Relaxed structures from a DFT study of these cases:
- the reaction Al(CH3COO)2* + CH3COOH(g) → Al(CH3COO)3* + H* (on O) at a top Al atom (originally bonded to 3 O) on bare α-Al2O3(0001)
- the reaction Al(CH3COO)3* + 3 H* (on O) → Al vacancy holding 3 H + Al(CH3COO)3(g) at a top Al atom (originally bonded to 3 O) on bare α-Al2O3(0001)
- the reaction Al* + 3 CH3COOH(g) → Al vacancy holding 3 H + Al(CH3COO)3(g) at a top Al atom (originally bonded to 3 O) on bare α-Al2O3(0001)
- the etch reaction 1/2 Al2O3(s) + 3 CH3COOH(g) → Al(CH3COO)3(g) + 1.5 H2O(g) of bulk Al2O3 (R-3c)
- a top Al atom (originally bonded to 3 O) carrying 2 CH3COO (the surface has 2 H on its O atoms) on bare α-Al2O3(0001)
- a top Al atom (originally bonded to 3 O) carrying 3 CH3COO (the surface has 3 H on its O atoms) on bare α-Al2O3(0001)

They can include metastable forms and reference structures, such as a clean host or a free molecule. Learned potentials proposed many of the starting structures, and made any amorphous part.

A slab (56 Al, 6 C, 12 H and 90 O atoms), relaxed in r2SCAN+rVV10 with the first 35 atoms held:
164
Lattice="12.5758 0 0 -6.2879 10.891 0 0 0 27.5" pbc="T T F"
Al 0.001 0 6
Al 8.085 1.556 6
Al 3.594 3.112 6
Al -0.897 4.668 6
Al 7.187 6.224 6
Al 2.696 7.78 6
Al -1.796 9.335 6
O 11.002 0.59 6.137
O 1.299 1.069 6.137
O 3.871 1.453 6.137
O 6.511 2.146 6.137
O 9.383 2.625 6.137
O -0.621 3.009 6.137
O 2.019 3.702 6.137
O 4.892 4.181 6.137
O 7.464 4.565 6.137
O -2.472 5.258 6.137
O 0.401 5.737 6.137
O 2.972 6.121 6.137
O 5.612 6.814 6.137
O -4.091 7.293 6.137
O -1.519 7.677 6.137
O 1.121 8.369 6.137
O 3.994 8.848 6.137
O 6.565 9.233 6.137
O -3.37 9.925 6.137
O -0.498 10.404 6.137
O 2.074 10.789 6.137
Al 5.391 1.038 7.002
Al 0.899 2.594 7.002
Al 8.984 4.149 7.002
Al 4.492 5.705 7.002
Al 0.001 7.261 7.002
Al -4.491 8.817 7.002
Al 3.594 10.373 7.002
Al 2.696 0.517 7.283
Al 10.775 2.069 7.281
Al 6.29 3.628 7.284
Al 1.804 5.192 7.283
Al -2.697 6.747 7.277
Al 5.387 8.301 7.285
Al 0.904 9.853 7.285
O 4.272 0.071 8.281
O 6.786 0.566 8.275
O 9.596 0.94 8.271
O -0.206 1.624 8.281
O 2.306 2.124 8.29
O 5.106 2.492 8.285
O 7.877 3.171 8.293
O 10.395 3.667 8.287
O 0.611 4.04 8.287
O 3.368 4.717 8.297
O 5.889 5.219 8.281
O 8.701 5.596 8.283
O -1.118 6.292 8.276
O 1.403 6.782 8.279
O 4.201 7.142 8.276
O 6.971 7.841 8.276
O -3.092 8.347 8.278
O -0.289 8.719 8.281
O 2.481 9.398 8.27
O 4.994 9.892 8.26
O -4.775 10.281 8.29
Al -0.892 4.683 9.139
Al 8.093 1.536 9.178
Al 3.606 3.101 9.194
Al 7.177 6.219 9.155
Al 2.703 7.788 9.185
Al -1.799 9.356 9.17
Al 6.268 10.878 9.178
Al 0.895 2.583 9.538
Al 5.41 1.042 9.582
Al 8.975 4.119 9.606
Al 4.478 5.717 9.59
Al 0.033 7.283 9.594
Al -4.508 8.838 9.605
Al 3.587 10.353 9.62
O 8.356 0.127 10.44
O 11.196 0.471 10.419
O 8.306 7.182 10.44
O -1.526 7.898 10.437
O 3.817 8.723 10.444
O 6.561 9.457 10.446
O 1.127 1.023 10.507
O 3.91 1.655 10.499
O 6.701 2.056 10.481
O 9.222 2.534 10.508
O -0.616 3.201 10.538
O 2.132 3.56 10.548
O 4.696 4.089 10.486
O 7.488 4.796 10.484
O -2.283 5.118 10.462
O 0.201 5.644 10.454
O 2.975 6.317 10.494
O 5.788 6.7 10.477
O 1.314 8.27 10.451
O -3.182 9.781 10.502
O -0.683 10.33 10.488
Al -2.689 6.74 11.205
Al 10.766 1.952 11.445
Al 6.312 3.652 11.434
Al 2.695 0.485 11.512
Al 1.794 5.238 11.52
Al 5.384 8.34 11.502
Al 0.938 9.861 11.483
Al -0.878 4.706 11.697
Al 7.174 6.26 11.737
Al 8.148 1.548 11.774
Al 3.622 3.109 11.801
Al 2.697 7.832 11.777
Al -1.803 9.297 11.77
Al 6.269 10.855 11.783
Al 0.935 2.609 12.322
O -1.316 6.263 12.534
O 6.98 0.481 12.634
O 9.643 1.088 12.591
O -0.386 1.548 12.567
O 2.498 1.99 12.618
O 5.169 2.694 12.632
O 7.766 3.161 12.599
O 0.593 4.273 12.61
O 3.206 4.646 12.635
H 8.737 4.811 12.632
O 6.093 5.123 12.624
O 8.775 5.794 12.635
O 1.549 6.709 12.635
O 4.22 7.37 12.629
O 6.838 7.771 12.588
O -0.265 8.906 12.562
O 2.323 9.357 12.587
O 5.124 9.796 12.601
O -4.763 10.439 12.579
Al 5.379 1.008 12.667
O -2.2 10.806 12.651
O -1.99 3.643 12.801
Al 4.507 5.718 12.752
O -2.949 8.105 12.751
Al 0.028 7.314 13.106
Al -4.544 8.862 13.185
Al 3.595 10.354 13.276
H 7.381 3.129 13.479
Al -2.551 6.563 13.897
C -2.053 3.756 14.09
H -1.094 1.962 14.649
O -2.241 4.876 14.632
O -0.903 7.306 14.698
H 9.773 1.928 14.842
H 1.042 9.221 14.868
C 10.643 2.577 14.97
O -4.604 8.911 14.992
O 3.508 10.355 15.007
O -3.673 6.914 15.281
H 4.314 10.214 15.501
C -0.711 8.278 15.646
C -4.26 7.942 15.73
C 0.718 8.694 15.773
H 1.369 7.823 15.88
H 10.728 2.9 16.003
O -1.635 8.723 16.273
H 0.847 9.364 16.618
C -4.572 8.016 17.18
H 7.02 8.455 17.334
H 8.082 7.037 17.644
H -3.828 8.68 17.625

A molecule (1 Al, 6 C, 9 H and 6 O atoms), relaxed in r2SCAN+rVV10:
22
pbc="F F F"
Al -0.012 0.001 -0.015
O -1.2 -1.442 0.395
C -0.198 -2.056 0.889
C -0.336 -3.401 1.506
O 0.916 -1.442 0.839
H -0.821 -3.282 2.477
H -0.983 -4.024 0.892
H 0.637 -3.862 1.647
O -1.326 1.351 -0.373
C -1.195 1.721 0.838
C -1.952 2.868 1.405
O -0.361 1.062 1.54
H -2.366 2.589 2.373
H -2.735 3.189 0.724
H -1.255 3.69 1.575
O 0.391 -0.479 -1.824
C 1.366 0.339 -1.768
C 2.296 0.533 -2.91
O 1.513 0.962 -0.666
H 3.113 -0.184 -2.805
H 1.789 0.334 -3.851
H 2.719 1.534 -2.89
